Relaxed structures: amorphous SiO2/HfO2 with an oxide layer of 75% Ge and 25% Sn

Each slab has the added oxide between SiO2 below and HfO2 above. Learned potentials melted, quenched and relaxed it. DFT then relaxed only its middle, for up to 12 steps.

A slab (Ge6Hf24O112Si24Sn2), relaxed in r2SCAN:
168
Lattice="10.5 0 0 0 10.5 0 0 0 29" pbc="T T F"
O 3.533 9.895 5.121
O 1.272 0.677 5.209
O 3.287 2.171 5.176
O 3.229 7.18 5.47
O 9.991 2.781 5.564
Si 2.821 0.724 5.724
O 2.45 4.68 5.687
O 9.232 0.253 5.913
O 5.011 3.895 5.864
Si 0.002 1.269 5.971
O 7.404 2.807 6.02
Si 3.462 3.5 6.083
Si 3.416 8.642 6.151
Si 2.376 6.126 6.381
Si 8.826 3.444 6.491
O 0.836 6.633 6.543
O 8.62 5.064 6.59
Si 6.089 3.212 6.868
O 1.993 8.897 6.947
O 7.237 9.408 7.038
O 4.726 8.61 7.084
Si 8.752 9.887 7.212
O 3.221 0.674 7.33
O 6.768 6.92 7.284
O 9.786 8.64 7.385
O 0.48 1.343 7.53
Si 0.744 7.982 7.474
O 5.498 1.942 7.69
O 3.233 3.182 7.683
Si 7.53 5.58 7.706
Si 6.188 8.374 7.702
O 6.457 4.384 7.919
O 3.021 6.167 7.896
O 9.069 2.975 8.033
Si 3.953 1.817 8.232
O 8.807 0.345 8.531
Si 9.789 1.639 8.59
O 0.894 7.89 9.082
O 8.217 5.758 9.174
O 6.154 8.602 9.314
Si 3.202 6.122 9.506
O 3.987 1.791 9.805
O 3.872 7.526 9.854
O 10.385 1.791 10.043
O 4.122 4.985 10.231
O 1.834 5.99 10.374
Si 4.982 8.514 10.435
Si 0.809 7.243 10.558
O 4.156 9.881 10.631
Si 8.781 5.503 10.665
O 9.484 4.057 10.867
O 9.865 6.665 10.934
Si 4.346 0.896 11.098
Si 9.794 2.553 11.336
O 5.886 1.005 11.59
O 1.227 8.29 11.711
O 8.457 1.788 11.82
Si 3.955 4.761 11.833
O 7.657 5.618 11.836
O 5.553 8.039 11.876
O 3.179 1.369 12.115
O 2.58 3.982 12.197
O 5.101 3.694 12.276
O 0.533 2.38 12.353
Si 7.178 1.149 12.574
Si 2.113 2.491 12.595
O 4.103 6.078 12.773
Si 4.675 7.568 13.178
Ge 1.706 8.688 13.345
O 7.562 10.258 13.276
O 3.446 8.584 13.38
Ge 8.022 5.689 13.562
O 6.714 2.221 13.697
Si 5.781 3.508 13.708
O 1.332 10.345 13.723
O 8.519 7.322 13.872
O 9.211 4.491 13.976
O 2.191 2.339 14.22
O 6.478 4.911 14.172
O 5.619 7.722 14.494
O 1.095 7.579 14.56
Sn 8.15 9.054 14.681
O 4.739 3.326 15.007
Hf 0.926 0.78 15.42
O 10.256 2.351 15.5
Ge 2.985 3.245 15.489
O 9.854 9.728 15.473
Ge 9.325 3.813 15.652
O 7.672 3.333 16.014
O 2.437 4.753 16.001
O 7.223 6.249 16.287
Ge 5.894 7.482 16.291
O 7.086 8.937 16.333
O 4.73 6.032 16.427
Sn 0.64 8.185 16.38
Hf 6.122 4.47 16.472
O 9.852 5.244 16.538
O 2.489 1.968 16.603
O 1.774 9.866 16.655
O 2.191 7.391 17.512
O 9.626 7.836 17.57
Hf 3.151 5.65 17.717
O 4.964 8.153 17.733
O 4.527 3.767 17.832
Hf 8.668 5.915 18.047
O 9.323 3.299 18.132
O 9.588 0.527 18.151
O 7.141 0.649 18.16
O 6.997 4.663 18.243
O 4.083 0.573 18.294
Hf 3.178 9.217 18.296
Hf 8.186 9.304 18.453
Hf 3.038 2.407 18.567
O 7.433 7.414 18.642
Ge 8.345 1.919 18.705
O 1.936 4.282 18.728
O 1.612 9.472 19.394
O 4.223 5.884 19.525
O 1.393 1.955 19.563
Hf 0.15 3.764 19.644
Hf 5.616 0.608 19.675
O 6.817 2.404 19.726
Hf 0.247 0.241 19.8
Hf 5.719 4.209 19.758
O 9.621 5.468 19.781
Hf 5.74 7.485 19.776
O 6.651 9.392 19.86
O 4.16 9.084 20.091
O 9.388 2.087 20.244
O 4.255 2.349 20.174
O 9.27 9.374 20.151
O 6.585 5.781 20.481
O 0.034 0.469 21.828
O 5.283 0.478 21.814
O 0.036 3.97 21.831
O 5.284 3.975 21.815
O 0.036 7.472 21.831
O 5.285 7.477 21.811
O 2.756 0.472 22.009
O 8.008 0.482 22.021
O 2.758 3.975 22.013
O 8.01 3.978 22.019
O 2.755 7.475 22.008
O 8.012 7.48 22.02
Hf 3.875 2.225 22.296
Hf 9.126 2.228 22.315
Hf 3.874 5.727 22.295
Hf 9.127 5.728 22.315
Hf 3.874 9.225 22.293
Hf 9.126 9.231 22.314
Hf 1.294 0.471 23.408
Hf 6.535 0.48 23.403
Hf 1.295 3.972 23.41
Hf 6.536 3.979 23.402
Hf 1.294 7.473 23.41
Hf 6.536 7.48 23.4
O 0.003 2.222 23.784
O 2.446 2.222 23.827
O 5.245 2.232 23.771
O 7.686 2.231 23.837
O 2.442 5.726 23.827
O 5.243 5.732 23.769
O 7.684 5.73 23.832
O 10.499 5.721 23.788
O -0.001 9.229 23.787
O 2.443 9.22 23.828
O 5.244 9.23 23.767
O 7.683 9.231 23.833

A slab (Ge6Hf24O112Si24Sn2), relaxed in r2SCAN:
168
Lattice="10.5 0 0 0 10.5 0 0 0 29" pbc="T T F"
O 6.418 1.572 5.177
O 6.151 4.342 5.203
O 4.098 6.416 5.178
O 1.29 6.825 5.222
O 8.534 3.008 5.35
O 9.166 7.465 5.322
O 7.341 9.453 5.484
O 0.769 2.7 5.749
Si 6.956 3.012 5.746
O 4.811 10.078 5.742
O 10.021 4.987 5.812
Si 5.498 5.743 5.81
O 6.619 6.899 5.754
Si 6.309 0.128 5.936
Si 2.75 7.057 5.917
Si 10.364 6.546 5.952
Si 7.791 7.989 6.037
O 2.774 8.665 6.148
O 2.642 0.963 6.207
Si 9.867 3.431 6.157
Si 3.431 10.082 6.571
Si 2.055 2.389 6.705
O 3.116 3.634 6.726
O 5.06 5.32 7.317
O 2.64 6.227 7.311
O 6.863 2.955 7.38
O 6.517 0.387 7.521
O 10.346 6.828 7.563
O 8.091 8.083 7.644
O 9.66 3.035 7.732
Si 3.524 4.917 7.67
O 3.594 10.123 8.177
O 1.585 2.335 8.263
Si 6.589 1.735 8.407
Si 9.029 7.041 8.484
O 4.986 2.225 8.644
O 8.13 5.674 8.658
Si 0.222 2.854 8.94
O 3.669 4.453 9.279
O 0.469 4.273 9.722
O 3.968 7.991 9.676
Si 3.709 9.575 9.684
Si 4.886 3.39 9.759
O 6.297 4.172 9.829
O 7.015 1.41 9.929
O 9.387 7.667 9.91
O 10.194 1.752 9.989
Si 7.478 5.229 10.105
O 4.883 10.378 10.444
O 2.309 9.887 10.46
Sn 2.856 6.634 10.667
O 6.739 6.421 10.917
Si 5.746 1.108 10.998
O 8.713 4.625 10.99
O 4.832 2.489 11.134
Si 10.33 4.524 11.217
Si 9.365 8.233 11.43
Si 10.237 1.76 11.621
O 8.414 9.535 11.581
O 0.411 8.622 11.75
Si 1.52 9.795 11.858
O 4.273 6.398 12.011
O 0.2 3.218 12.093
O 0.514 5.693 12.088
O 0.774 0.68 12.175
O 8.773 1.558 12.201
Si 5.849 6.425 12.291
O 6.413 0.626 12.387
O 8.879 7.123 12.475
Si 7.971 0.228 12.596
O 6.165 5.07 13.135
O 2.515 9.433 13.069
O 6.301 7.697 13.21
Sn 10.018 6.21 13.796
O 8.38 10.361 14.11
Ge 6.164 4.674 14.83
Ge 7.058 7.703 14.779
Ge 2.241 9.762 14.78
O 7.529 3.683 14.965
O 8.782 7.44 15.005
O 2.348 0.954 15.111
O 9.887 4.617 15.074
O 0.897 6.647 15.166
O 0.709 9.266 15.366
O 3.493 8.776 15.534
O 6.376 9.142 15.48
Si 8.735 0.472 15.586
O 9.886 1.651 15.608
O 4.787 4.07 15.634
O 6.42 6.287 15.699
O 2.158 4.027 16.015
O 7.438 1.345 16.145
Ge 0.748 5.083 16.2
Hf 1.349 2.104 16.377
Ge 4.91 9.107 16.437
Hf 8.629 3.285 16.576
Hf 10.123 8.112 16.599
O 8.961 9.809 16.643
O 0.034 3.685 17.338
Hf 4.078 3.735 17.448
O 0.296 6.209 17.53
O 4.9 10.497 17.494
O 3.036 2.038 17.606
O 5.289 7.883 17.636
O 7.812 4.688 17.683
O 8.348 7.541 17.684
O 0.856 1.067 18.009
Hf 6.712 1.051 18.001
Hf 6.744 6.3 17.955
O 5.628 2.624 18.077
O 4.811 5.413 18.336
O 8.543 1.941 18.381
O 0.119 8.722 18.472
O 2.312 4.571 18.741
O 3.028 9.035 18.793
Hf 3.037 0.542 18.998
O 6.977 9.854 19.146
Hf 0.426 5.287 19.351
Hf 10.169 1.56 19.477
Hf 8.57 8.551 19.475
Hf 5.228 8.718 19.505
O 6.87 7.35 19.708
Ge 3.504 5.479 19.801
O 1.909 6.606 19.969
Hf 1.41 8.605 19.962
O 4.588 0.069 20.192
O 1.577 0.15 20.246
O 10.257 3.51 20.15
O 4.226 3.824 20.181
O 9.866 6.978 20.195
O 9.49 10.332 20.216
O 4.381 6.996 20.265
O 3.09 1.743 21.82
O 8.34 1.742 21.823
O 3.09 5.245 21.82
O 8.34 5.243 21.823
O 3.091 8.742 21.82
O 8.34 8.741 21.822
O 0.367 1.74 22.023
O 5.619 1.742 22.018
O 0.368 5.239 22.021
O 5.619 5.241 22.017
O 0.368 8.74 22.02
O 5.618 8.742 22.017
Hf 4.507 3.492 22.303
Hf 9.756 3.489 22.308
Hf 4.506 6.992 22.303
Hf 9.755 6.989 22.308
Hf 4.507 10.493 22.305
Hf 9.757 10.488 22.307
Hf 1.843 1.739 23.407
Hf 7.092 1.74 23.408
Hf 1.843 5.239 23.407
Hf 7.093 5.241 23.408
Hf 1.844 8.738 23.407
Hf 7.091 8.741 23.407
O 0.698 3.489 23.835
O 3.139 3.491 23.776
O 5.947 3.493 23.831
O 8.388 3.492 23.781
O 0.7 6.989 23.832
O 3.14 6.992 23.779
O 5.948 6.992 23.829
O 8.389 6.992 23.782
O 0.698 10.488 23.833
O 3.14 10.491 23.777
O 5.947 10.492 23.829
O 8.389 10.49 23.78

A slab (Ge6Hf24O112Si24Sn2), relaxed in r2SCAN:
168
Lattice="10.5 0 0 0 10.5 0 0 0 29" pbc="T T F"
O 5.259 4.156 5.239
O 2.559 4.74 5.169
O 4.433 6.752 5.183
O 10.474 4.151 5.506
Si 4.066 5.213 5.617
O 2.59 8.597 5.615
O 5.955 1.586 5.723
O 5.133 9.379 5.678
O 7.864 3.404 5.916
O 10.284 9.016 5.894
Si 4.122 8.143 6.022
Si 6.244 3.152 6.103
Si 1.242 4.993 6.12
O 0.971 6.608 6.152
O 7.634 10.082 6.18
Si 6.064 0.06 6.337
Si 1.165 8.214 6.323
Si 9.262 3.897 6.581
Si 8.955 9.348 6.819
O 3.843 5.244 7.216
O 9.126 5.378 7.223
O 8.441 7.936 7.393
O 5.896 3.523 7.649
O 4.256 7.725 7.62
O 1.379 4.453 7.672
O 5.434 0.229 7.837
O 9.848 2.943 7.795
O 1.408 8.662 7.856
O 6.817 6.023 7.996
O 9.446 10.3 8.033
Si 8.358 6.497 8.073
Si 3.867 6.323 8.409
Si 6.134 4.733 8.71
Si 0.545 3.571 8.77
O 2.555 6.644 9.239
Si 5.931 10.26 9.286
O 4.857 5.478 9.411
Si 1.629 7.976 9.351
O 6.422 8.708 9.365
Si 8.797 0.087 9.534
O 7.269 0.661 9.519
O 1.494 2.491 9.463
O 8.402 6.843 9.649
O 7.239 4.275 9.847
O 0.075 4.638 9.872
O 0.36 7.306 10.133
O 9.685 1.173 10.317
Si 7.575 8.072 10.334
O 2.398 9.071 10.254
O 4.717 10.471 10.309
O 8.692 9.25 10.476
Si 0.096 5.875 10.938
Si 1.935 2.444 11.034
Si 3.324 10.124 11.049
O 2.511 0.976 11.265
Si 7.915 4.504 11.332
O 3.007 3.594 11.362
O 9.145 5.569 11.639
Si 9.624 1.937 11.744
O 6.804 7.564 11.655
O 8.463 3.049 11.8
O 0.587 2.6 11.955
O 1.229 5.835 12.096
O 4.416 6.342 12.152
O 6.699 5 12.265
Si 6 6.44 12.535
O 3.675 9.574 12.538
Sn 2.968 5.128 12.585
O 9.287 0.822 12.889
O 5.822 10.494 13.829
Si 4.189 10.278 13.896
O 5.802 2.822 14.102
O 6.138 6.783 14.095
O 3.448 1.214 14.167
O 2.98 3.9 14.191
Ge 9.548 0.932 14.594
Ge 6.403 1.31 14.814
Ge 4.181 2.69 14.882
O 3.3 6.253 14.907
O 10.386 2.356 15.023
O 3.899 9.255 15.115
O 10.373 9.971 15.108
O 7.999 1.102 15.447
O 8.297 4.742 15.384
O 0.957 5.465 15.353
Sn 10.116 4.154 15.79
Hf 7.012 6.178 15.751
Ge 3.51 7.738 15.797
Ge 2.586 4.825 15.907
O 5.182 1.45 16.121
O 8.217 7.583 16.168
O 1.693 8.134 16.177
O 4.152 3.769 16.362
Si 0.738 9.503 16.377
O 1.676 3.374 16.579
O 4.929 7.165 16.759
O 1.619 0.132 17.082
O 2.631 5.781 17.647
O 10.308 8.846 17.62
O 9.81 3.603 17.738
O 7.055 5.974 17.826
Hf 1.285 2.037 17.94
O 6.746 3.428 17.924
O 6.779 0.891 18.049
O 9.947 1.049 17.99
Hf 5.109 2.189 18.057
O 10.184 6.3 18.072
Hf 8.445 7.533 18.141
O 3.298 8.496 18.122
O 3.223 1.491 18.272
Hf 1.393 7.453 18.26
O 6.557 8.478 18.288
Hf 8.329 2.24 18.4
Ge 4.929 7.784 18.516
O 1.412 3.7 19.379
O 4.739 3.834 19.361
Hf 6.669 4.861 19.403
Hf 3.109 10.245 19.446
Hf 3.034 4.865 19.46
Hf 10.094 4.861 19.474
Hf 10.203 10.176 19.485
O 8.553 9.034 19.572
Hf 6.68 10.095 19.559
O 4.879 6.379 19.679
O 1.38 8.976 19.656
O 8.401 3.715 19.831
O 4.835 9.108 19.849
O 1.344 1.012 19.918
O 5.028 1.072 19.911
O 8.393 6.261 19.933
O 8.414 1.021 20.019
O 1.474 6.264 19.956
O 3.157 5.159 21.586
O 6.659 5.159 21.586
O 10.16 5.158 21.584
O 3.159 10.407 21.587
O 6.657 10.408 21.587
O 10.16 10.408 21.588
O 3.159 2.433 21.779
O 6.659 2.434 21.781
O 10.156 2.434 21.779
O 3.158 7.685 21.777
O 6.658 7.685 21.781
O 10.158 7.684 21.779
Hf 1.407 1.319 22.069
Hf 4.908 1.318 22.07
Hf 8.407 1.319 22.07
Hf 1.407 6.569 22.068
Hf 4.907 6.57 22.068
Hf 8.408 6.57 22.068
Hf 3.159 3.905 23.169
Hf 6.659 3.905 23.169
Hf 10.158 3.905 23.169
Hf 3.158 9.155 23.17
Hf 6.659 9.155 23.171
Hf 10.159 9.155 23.171
O 1.407 5.199 23.542
O 4.907 5.199 23.542
O 8.41 5.198 23.542
O 1.409 10.449 23.544
O 4.908 10.449 23.545
O 8.408 10.447 23.544
O 1.407 2.758 23.592
O 4.908 2.758 23.595
O 8.408 2.757 23.597
O 1.409 8.007 23.593
O 4.907 8.007 23.594
O 8.409 8.007 23.596

A slab (Ge6Hf24O112Si24Sn2), relaxed in r2SCAN:
168
Lattice="10.5 0 0 0 10.5 0 0 0 29" pbc="T T F"
O 8.712 0.802 5.157
O 3.571 0.845 5.324
O 0.924 1.578 5.272
O 3.072 6.178 5.313
O 9.361 3.34 5.399
O 2.744 3.464 5.413
O 8.337 8.736 5.598
O 6.132 10.405 5.555
Si 9.87 1.815 5.737
O 0.664 5.128 5.72
Si 2.43 1.911 5.841
O 8.807 6.131 5.808
O 4.128 8.732 5.783
Si 7.721 10.218 5.901
Si 2.249 4.91 5.961
Si 9.651 4.77 6.143
Si 4.583 10.281 6.082
Si 3.612 7.319 6.369
Si 8.448 7.494 6.639
O 4.711 6.505 7.247
O 9.931 1.533 7.34
O 7.008 7.413 7.333
O 2.352 7.602 7.379
O 2.51 1.845 7.468
O 7.852 10.403 7.513
O 2.392 4.998 7.586
O 4.439 0.126 7.685
O 9.295 4.494 7.715
O 9.434 7.773 7.917
O 7.606 2.42 8.009
O 6.715 4.896 8.097
Si 6.062 6.389 8.108
Si 8.604 1.15 8.194
Si 2.115 6.365 8.418
Si 3.667 1.329 8.487
Si 7.96 3.932 8.468
O 4.771 2.489 8.863
O 0.689 6.481 9.182
Si 9.82 7.307 9.387
O 5.697 6.848 9.6
O 9.061 0.852 9.701
O 3.097 6.286 9.673
O 3.048 0.639 9.814
O 8.459 4.039 10.02
O 8.598 6.622 10.29
Si 4.979 3.004 10.421
Si 4.504 6.107 10.356
O 9.731 8.63 10.355
O 4.915 4.605 10.637
O 6.376 2.408 10.905
O 6.969 8.586 11.104
Si 9.483 1.093 11.249
Si 8.456 8.017 11.217
Si 3.467 0.851 11.381
O 3.863 2.42 11.432
O 10.099 2.591 11.39
Si 9.177 3.944 11.497
O 1.942 8.634 11.629
O 4.266 7.088 11.673
O 4.699 10.394 11.82
O 10.443 10.484 11.888
O 8.137 0.995 12.15
O 10.064 5.141 12.158
O 2.296 0.625 12.426
Si 7.11 2.239 12.355
Sn 5.42 8.739 12.403
O 7.959 3.621 12.544
Si 2.757 7.502 12.457
Si 1.276 9.883 12.516
O 1.921 6.19 12.703
O 8.943 8.154 12.771
Si 0.632 5.401 13.407
O 6.117 1.931 13.561
O 3.665 8.257 13.588
O 1.256 3.927 13.773
O 6.9 6.805 13.754
O 6.491 9.431 13.922
O 1.193 9.298 14.015
Ge 7.881 8.27 14.164
O 0.159 6.067 14.769
Hf 5.486 0.618 14.946
O 5.458 4.525 14.936
O 9.48 2.919 15.223
Ge 6.566 5.849 15.198
Ge 2.483 8.927 15.198
Ge 0.724 3.243 15.27
O 3.688 10.226 15.267
O 1.492 1.767 15.585
O 2.42 7.291 15.709
O 8.591 8.526 15.68
O 4.436 2.109 15.908
O 8.036 5.295 16.025
O 6.7 0.151 16.282
O 5.92 6.931 16.344
Ge 5.349 3.507 16.381
Ge 8.457 3.645 16.415
O 6.953 2.789 16.608
O 0.93 4.282 16.735
O 1.708 9.605 16.713
Hf 1.093 6.365 16.843
Hf 2.783 1.024 16.939
Sn 7.716 9.392 17.305
O 5.039 4.459 17.819
O 9.261 0.004 17.936
O 2.858 2.826 17.943
O 4.245 0.245 18.005
O 9.252 3.598 17.997
O 10.292 7.544 17.983
Hf 5.843 6.404 18.296
O 4.556 7.783 18.306
O 1.242 0.965 18.436
O 2.25 6.276 18.393
O 7.507 7.748 18.37
Hf 0.61 9.519 18.415
Hf 0.831 2.951 18.53
O 6.941 10.248 19.085
O 7.384 5.608 19.52
Hf 5.125 0.381 19.649
Hf 3.627 3.91 19.555
Hf 8.988 7.214 19.663
Hf 3.258 7.531 19.722
O 1.831 8.87 19.731
Hf 8.586 0.674 19.814
O 1.702 3.972 19.844
O 7.33 2.232 19.882
Hf 8.363 3.918 19.87
O 9.937 2.267 20.12
O 4.534 5.727 20.095
O 9.64 9.188 20.142
O 4.584 2.274 20.221
O 9.853 5.546 20.22
O 4.61 9.142 20.366
O 3.412 0.433 21.89
O 8.664 0.427 21.888
O 3.413 3.92 21.881
O 8.667 3.938 21.88
O 3.418 7.409 21.886
O 8.67 7.438 21.879
O 0.691 0.429 22.095
O 5.936 0.43 22.084
O 0.69 3.931 22.082
O 5.941 3.929 22.068
O 0.697 7.432 22.079
O 5.943 7.426 22.07
Hf 4.821 2.181 22.37
Hf 10.078 2.181 22.373
Hf 4.822 5.676 22.364
Hf 10.077 5.684 22.366
Hf 4.829 9.175 22.368
Hf 10.077 9.179 22.377
Hf 2.162 0.427 23.478
Hf 7.409 0.431 23.468
Hf 2.161 3.927 23.469
Hf 7.406 3.933 23.46
Hf 2.161 7.423 23.471
Hf 7.411 7.429 23.461
O 3.451 2.18 23.846
O 8.697 2.188 23.834
O 3.451 5.667 23.84
O 8.698 5.688 23.831
O 3.453 9.171 23.834
O 8.701 9.18 23.844
O 1.01 2.182 23.903
O 6.259 2.186 23.893
O 1.008 5.682 23.898
O 6.256 5.68 23.89
O 1.013 9.174 23.908
O 6.262 9.177 23.892

A slab (Ge6Hf24O112Si24Sn2), relaxed in r2SCAN:
168
Lattice="10.5 0 0 0 10.5 0 0 0 29" pbc="T T F"
O 4.519 5.859 5.083
O 6.736 7.377 5.222
O 4.384 8.617 5.185
O 4.951 3.143 5.418
O 5.227 0.574 5.62
O 8.844 5.83 5.56
Si 5.155 7.275 5.606
O 8.979 3.137 5.759
O 2.621 10.382 5.872
O 0.638 4.596 6.016
Si 4.517 4.554 6.074
Si 4.161 9.939 6.091
Si 8.043 7.101 6.157
O 9.036 8.365 6.219
O 8.569 0.456 6.265
O 1.422 2.11 6.327
Si 9.541 4.578 6.276
Si 5.426 1.963 6.434
Si 8.461 1.982 6.781
O 3.075 4.313 6.767
Si 1.598 0.597 6.907
Si 1.624 3.633 6.881
O 6.899 2.22 7
Si 9.264 9.726 7.055
O 0.322 10.137 7.1
O 5.689 4.797 7.181
O 5.017 7.252 7.232
O 7.51 6.721 7.654
O 4.37 9.854 7.731
O 4.508 1.939 7.788
O 9.303 4.631 7.909
Si 6.006 6.187 7.953
O 9.339 2.092 8.162
O 2.257 0.732 8.386
O 1.1 3.578 8.434
O 8.564 9.489 8.523
Si 3.866 0.668 8.572
Si 10.008 3.449 8.794
O 5.678 6.016 9.502
O 4.468 0.693 10.067
Si 8.91 9.713 10.092
O 9.491 3.518 10.319
O 8.284 0.608 10.529
O 0.009 9.614 10.47
O 3.372 2.867 10.801
O 6.188 2.638 10.899
O 3.995 7.493 10.943
O 8.052 8.584 10.874
Si 5.094 6.275 10.988
Si 4.686 1.966 11.076
Sn 8.106 2.393 11.164
O 2.61 9.601 11.561
O 4.478 5.024 11.716
O 5.537 9.321 11.821
Si 0.977 9.637 11.791
O 6.367 6.834 11.853
Si 6.873 8.36 11.928
Si 3.976 8.772 11.926
Sn 2.672 4.2 12.105
O 1.965 6.038 12.291
O 0.634 0.476 12.638
O 0.994 3.146 12.57
O 0.6 8.293 12.63
O 4.594 1.447 12.65
O 9.026 2.168 12.88
Si 0.131 1.94 13.145
Si 1.091 6.907 13.295
O 7.583 8.567 13.401
O 3.902 8.405 13.546
O 10.386 5.937 13.75
O 3.323 3.767 13.919
Ge 4.545 2.594 13.966
O 6.166 3.26 13.983
O 8.346 4.606 14.341
O 0.198 1.793 14.84
O 1.715 7.334 14.774
Ge 6.674 8.434 14.847
O 5.769 9.926 14.87
Si 9.58 5.397 14.99
O 6.229 6.76 15.047
Si 7.243 3.679 15.06
Ge 3.187 8.154 15.11
O 4.319 1.817 15.53
O 7.999 2.403 15.757
O 9.126 6.66 15.878
Ge 4.763 0.245 15.989
Ge 9.72 2.555 16.024
O 10.268 4.304 16.066
Ge 5.207 5.895 16.232
O 3.316 9.679 16.151
O 6.668 4.523 16.329
O 4.057 7.28 16.316
O 7.691 8.86 16.266
O 4.005 4.643 16.399
Si 9.111 8.07 16.592
O 10.393 8.985 16.578
O 5.346 0.309 17.672
O 9.735 2.426 17.803
O 5.686 5.921 17.993
O 1.795 5.479 18.117
O 1.887 0.219 18.22
O 1.952 2.953 18.198
O 8.747 7.86 18.193
O 5.334 3.15 18.344
Hf 3.507 4.252 18.256
O 1.948 8.2 18.278
O 8.927 10.477 18.328
O 8.879 5.076 18.355
O 5.384 8.442 18.354
Hf 3.552 9.442 18.441
Hf 0.253 4.248 18.472
Hf 6.995 4.387 18.466
Hf 0.296 9.522 18.515
Hf 7.148 9.474 18.502
Hf 8.99 1.518 19.679
Hf 1.944 1.616 19.722
Hf 5.356 1.71 19.716
O 3.728 5.718 19.727
Hf 1.916 6.801 19.7
Hf 5.375 6.974 19.738
O 3.769 0.445 19.821
O 7.003 0.491 19.801
Hf 8.901 6.643 19.813
O 7.343 2.981 20.001
O 0.181 5.668 20.014
O 7.042 5.704 20.033
O 0.196 0.482 20.055
O 0.119 3.004 20.142
O 0.103 8.201 20.12
O 3.615 2.966 20.206
O 3.632 8.238 20.182
O 7.215 8.265 20.161
O 1.919 1.849 21.845
O 5.411 1.847 21.846
O 8.906 1.846 21.847
O 1.915 7.105 21.82
O 5.409 7.1 21.824
O 8.907 7.101 21.821
O 1.916 4.375 22.03
O 5.411 4.373 22.041
O 8.912 4.372 22.036
O 1.918 9.632 22.018
O 5.42 9.63 22.021
O 8.916 9.63 22.019
Hf 0.164 3.261 22.328
Hf 3.663 3.257 22.332
Hf 7.161 3.259 22.334
Hf 0.166 8.515 22.299
Hf 3.667 8.513 22.3
Hf 7.166 8.512 22.303
Hf 1.919 0.591 23.422
Hf 5.418 0.591 23.425
Hf 8.916 0.591 23.424
Hf 1.915 5.853 23.409
Hf 5.411 5.853 23.416
Hf 8.913 5.853 23.411
O 0.165 1.886 23.798
O 3.665 1.885 23.807
O 7.16 1.887 23.808
O 0.165 4.705 23.845
O 0.163 7.145 23.77
O 3.661 7.145 23.778
O 7.16 7.145 23.779
O 0.168 9.943 23.837
O 3.669 9.941 23.837
O 7.17 9.942 23.842
O 3.66 4.703 23.853
O 7.163 4.706 23.851
